Relaxed crystal structures

SrMgIn2O5 (P-6m2), relaxed in r2SCAN:
{"group": "P-6m2", "cell": {"a": 3.472, "c": 11.224}, "sites": [["Sr", "1a", 0, 0, 0], ["Mg", "1b", 0, 0, 0.5], ["In", "2h", "1/3", "2/3", 0.265], ["O", "1d", "1/3", "2/3", 0.5], ["O", "2g", 0, 0, 0.3173], ["O", "2i", "2/3", "1/3", 0.1353]]}

SrMgIn2O5 (Pnma), relaxed in r2SCAN:
{"group": "Pnma", "cell": {"a": 11.808, "b": 5.513, "c": 6.864}, "sites": [["Sr", "4c", 0.9022, 0.25, 0.9122], ["In", "4c", 0.2927, 0.25, 0.1258], ["In", "4c", 0.0728, 0.25, 0.3942], ["Mg", "4c", 0.6544, 0.25, 0.6919], ["O", "8d", 0.435, 0.9965, 0.1681], ["O", "8d", 0.2224, 0.5018, 0.3575], ["O", "4c", 0.0975, 0.25, 0.0724]]}

SrMgIn2O5 (Pbam), relaxed in r2SCAN:
{"group": "Pbam", "cell": {"a": 10.648, "b": 13.41, "c": 3.21}, "sites": [["Mg", "2a", 0, 0, 0], ["Mg", "2d", 0, 0.5, 0.5], ["In", "4g", 0.9726, 0.2924, 0], ["In", "4h", 0.2186, 0.1166, 0.5], ["Sr", "4g", 0.2524, 0.3781, 0], ["O", "4h", 0.8735, 0.0227, 0.5], ["O", "4g", 0.3638, 0.0595, 0], ["O", "4h", 0.0758, 0.3639, 0.5], ["O", "4g", 0.0914, 0.1605, 0], ["O", "4h", 0.3406, 0.2468, 0.5]]}

SrMgIn2O5 (Pbam), relaxed in r2SCAN:
{"group": "Pbam", "cell": {"a": 10.813, "b": 13.23, "c": 3.261}, "sites": [["In", "2a", 0, 0, 0], ["In", "2d", 0, 0.5, 0.5], ["In", "4g", 0.953, 0.2907, 0], ["Mg", "4h", 0.1844, 0.1357, 0.5], ["Sr", "4g", 0.2418, 0.3812, 0], ["O", "4h", 0.8655, 0.0153, 0.5], ["O", "4g", 0.3772, 0.0522, 0], ["O", "4h", 0.0716, 0.3497, 0.5], ["O", "4g", 0.0736, 0.1584, 0], ["O", "4h", 0.3226, 0.2434, 0.5]]}

SrMgIn2O5 (C2/m), relaxed in r2SCAN:
{"group": "C2/m", "cell": {"a": 10.513, "b": 3.233, "c": 53.302, "beta": 87.62}, "sites": [["Mg", "4i", 0.1366, 0, 0.0116], ["Mg", "4i", 0.4097, 0, 0.0345], ["Mg", "4i", 0.683, 0, 0.0575], ["Mg", "4i", 0.9545, 0, 0.0813], ["In", "4i", 0.2193, 0, 0.1075], ["In", "4i", 0.2022, 0, 0.18], ["In", "4i", 0.9268, 0, 0.209], ["In", "4i", 0.9113, 0, 0.2818], ["In", "4i", 0.1746, 0, 0.3108], ["In", "4i", 0.1593, 0, 0.3837], ["In", "4i", 0.8837, 0, 0.4127], ["In", "4i", 0.8683, 0, 0.4855], ["Sr", "4i", 0.462, 0, 0.1434], ["Sr", "4i", 0.6665, 0, 0.2454], ["Sr", "4i", 0.4194, 0, 0.3472], ["Sr", "4i", 0.6236, 0, 0.4491], ["O", "4i", 0.1333, 0, 0.1437], ["O", "4i", 0.9949, 0, 0.2454], ["O", "4i", 0.091, 0, 0.3472], ["O", "4i", 0.9519, 0, 0.4491], ["O", "2b", 0, 0.5, 0], ["O", "2d", 0, 0.5, 0.5], ["O", "4i", 0.7723, 0, 0.0229], ["O", "4i", 0.0445, 0, 0.0463], ["O", "4i", 0.3153, 0, 0.0687], ["O", "4i", 0.5895, 0, 0.0922], ["O", "4i", 0.8525, 0, 0.1136], ["O", "4i", 0.8402, 0, 0.1727], ["O", "4i", 0.5645, 0, 0.1946], ["O", "4i", 0.289, 0, 0.2162], ["O", "4i", 0.2765, 0, 0.2746], ["O", "4i", 0.543, 0, 0.2963], ["O", "4i", 0.8094, 0, 0.318], ["O", "4i", 0.797, 0, 0.3764], ["O", "4i", 0.5215, 0, 0.3982], ["O", "4i", 0.2459, 0, 0.4199], ["O", "4i", 0.2336, 0, 0.4783]]}

SrMgIn2O5 (P21/m), relaxed in r2SCAN:
{"group": "P2_1/m", "cell": {"a": 10.038, "b": 3.222, "c": 28.922, "beta": 84.46}, "sites": [["Sr", "2e", 0.3511, 0.75, 0.1431], ["Sr", "2e", 0.8185, 0.75, 0.2382], ["Sr", "2e", 0.2931, 0.25, 0.3627], ["Sr", "2e", 0.7732, 0.25, 0.4383], ["Mg", "2e", 0.9191, 0.25, 0.1196], ["Mg", "2e", 0.3924, 0.25, 0.0252], ["Mg", "2e", 0.6359, 0.25, 0.0629], ["Mg", "2e", 0.8759, 0.75, 0.0233], ["In", "2e", 0.6602, 0.75, 0.1515], ["In", "2e", 0.1411, 0.75, 0.0691], ["In", "2e", 0.1489, 0.75, 0.2555], ["In", "2e", 0.976, 0.25, 0.3435], ["In", "2e", 0.4786, 0.25, 0.2578], ["In", "2e", 0.6239, 0.75, 0.3415], ["In", "2e", 0.0941, 0.75, 0.4579], ["In", "2e", 0.4457, 0.25, 0.4553], ["O", "2e", 0.5394, 0.75, 0.2163], ["O", "2e", 0.7834, 0.25, 0.1771], ["O", "2e", 0.0281, 0.75, 0.1333], ["O", "2e", 0.2734, 0.25, 0.0867], ["O", "2e", 0.5373, 0.25, 0.1295], ["O", "2e", 0.5192, 0.75, 0.0409], ["O", "2e", 0.774, 0.75, 0.0865], ["O", "2e", 0.0086, 0.25, 0.043], ["O", "2e", 0.2455, 0.75, 0.0002], ["O", "2e", 0.2733, 0.25, 0.2294], ["O", "2e", 0.9961, 0.25, 0.2655], ["O", "2e", 0.1274, 0.75, 0.3294], ["O", "2e", 0.8338, 0.75, 0.3646], ["O", "2e", 0.049, 0.25, 0.4126], ["O", "2e", 0.6755, 0.25, 0.292], ["O", "2e", 0.4252, 0.75, 0.3102], ["O", "2e", 0.5569, 0.25, 0.3873], ["O", "2e", 0.3126, 0.75, 0.434], ["O", "2e", 0.883, 0.75, 0.4908], ["O", "2e", 0.5905, 0.75, 0.4705]]}

SrMgIn2O5 (P21), relaxed in r2SCAN:
{"group": "P2_1", "cell": {"a": 6.434, "b": 13.412, "c": 5.53, "beta": 107.04}, "sites": [["Sr", "2a", 0.2547, 0.2481, 0.0419], ["Sr", "2a", 0.7669, 0.25, 0.0478], ["Mg", "2a", 0.0045, 0.0053, 0.0074], ["Mg", "2a", 0.1318, 0.1118, 0.5466], ["In", "2a", 0.4989, 0.0031, 0.0004], ["In", "2a", 0.6414, 0.1118, 0.5432], ["In", "2a", 0.8713, 0.8913, 0.465], ["In", "2a", 0.3602, 0.8948, 0.4583], ["O", "2a", 0.0968, 0.2481, 0.391], ["O", "2a", 0.5946, 0.2531, 0.3795], ["O", "2a", 0.3222, 0.0491, 0.2796], ["O", "2a", 0.8204, 0.0475, 0.281], ["O", "2a", 0.1814, 0.9549, 0.7192], ["O", "2a", 0.6779, 0.9541, 0.7179], ["O", "2a", 0.9554, 0.1312, 0.8097], ["O", "2a", 0.4475, 0.136, 0.8019], ["O", "2a", 0.0464, 0.8723, 0.1837], ["O", "2a", 0.5477, 0.8666, 0.191]]}

SrMgIn2O5 (Pnnm), relaxed in r2SCAN:
{"group": "Pnnm", "cell": {"a": 10.765, "b": 13.174, "c": 6.44}, "sites": [["In", "4e", 0, 0, 0.2447], ["Mg", "2c", 0, 0.5, 0], ["Mg", "2d", 0, 0.5, 0.5], ["In", "8h", 0.9663, 0.2894, 0.2525], ["Mg", "4g", 0.2194, 0.1196, 0], ["In", "4g", 0.2245, 0.1177, 0.5], ["Sr", "8h", 0.2407, 0.376, 0.2492], ["O", "4g", 0.8662, 0.0221, 0], ["O", "4g", 0.8711, 0.0267, 0.5], ["O", "8h", 0.3628, 0.0583, 0.2551], ["O", "4g", 0.07, 0.3591, 0], ["O", "4g", 0.0713, 0.3611, 0.5], ["O", "8h", 0.0928, 0.1564, 0.2485], ["O", "4g", 0.3352, 0.2466, 0], ["O", "4g", 0.338, 0.252, 0.5]]}

SrMgIn2O5 (P21/m), relaxed in r2SCAN:
{"group": "P2_1/m", "cell": {"a": 10.49, "b": 3.219, "c": 7.512, "beta": 108.93}, "sites": [["Sr", "2e", 0.8087, 0.75, 0.2564], ["Mg", "2e", 0.3476, 0.25, 0.4508], ["In", "2e", 0.4426, 0.25, 0.1415], ["In", "2e", 0.1145, 0.75, 0.1779], ["O", "2e", 0.2431, 0.25, 0.1638], ["O", "2e", 0.6266, 0.25, 0.0757], ["O", "2e", 0.9668, 0.25, 0.1577], ["O", "2e", 0.4816, 0.75, 0.3392], ["O", "2e", 0.2281, 0.75, 0.4883]]}

CaMgIn2O5 (Cmcm), relaxed in r2SCAN:
{"group": "Cmcm", "cell": {"a": 3.146, "b": 10.373, "c": 13.261}, "sites": [["Ca", "4c", 0, 0.5178, 0.25], ["Mg", "4a", 0, 0, 0], ["In", "8f", 0, 0.2689, 0.11], ["O", "4c", 0, 0.1765, 0.25], ["O", "8f", 0, 0.3619, 0.5454], ["O", "8f", 0, 0.091, 0.6364]]}

CaMgIn2O5 (Pbam), relaxed in r2SCAN:
{"group": "Pbam", "cell": {"a": 10.432, "b": 13.23, "c": 3.145}, "sites": [["Mg", "2a", 0, 0, 0], ["Mg", "2d", 0, 0.5, 0.5], ["In", "4g", 0.9769, 0.2888, 0], ["In", "4h", 0.2222, 0.1142, 0.5], ["Ca", "4g", 0.2541, 0.3788, 0], ["O", "4h", 0.8681, 0.0291, 0.5], ["O", "4g", 0.368, 0.0591, 0], ["O", "4h", 0.0858, 0.3626, 0.5], ["O", "4g", 0.0895, 0.1538, 0], ["O", "4h", 0.3392, 0.2502, 0.5]]}

SrMgIn2O5 (Pnnm), relaxed in r2SCAN:
{"group": "Pnnm", "cell": {"a": 11.033, "b": 13.027, "c": 3.264}, "sites": [["Sr", "4g", 0.0324, 0.2423, 0], ["Mg", "4g", 0.2658, 0.3626, 0], ["In", "2a", 0, 0, 0], ["In", "2d", 0, 0.5, 0.5], ["In", "4g", 0.2198, 0.6186, 0], ["O", "4g", 0.1277, 0.4641, 0], ["O", "4g", 0.1653, 0.0825, 0], ["O", "4g", 0.2804, 0.7792, 0], ["O", "4g", 0.4149, 0.1504, 0], ["O", "4g", 0.4402, 0.3943, 0]]}
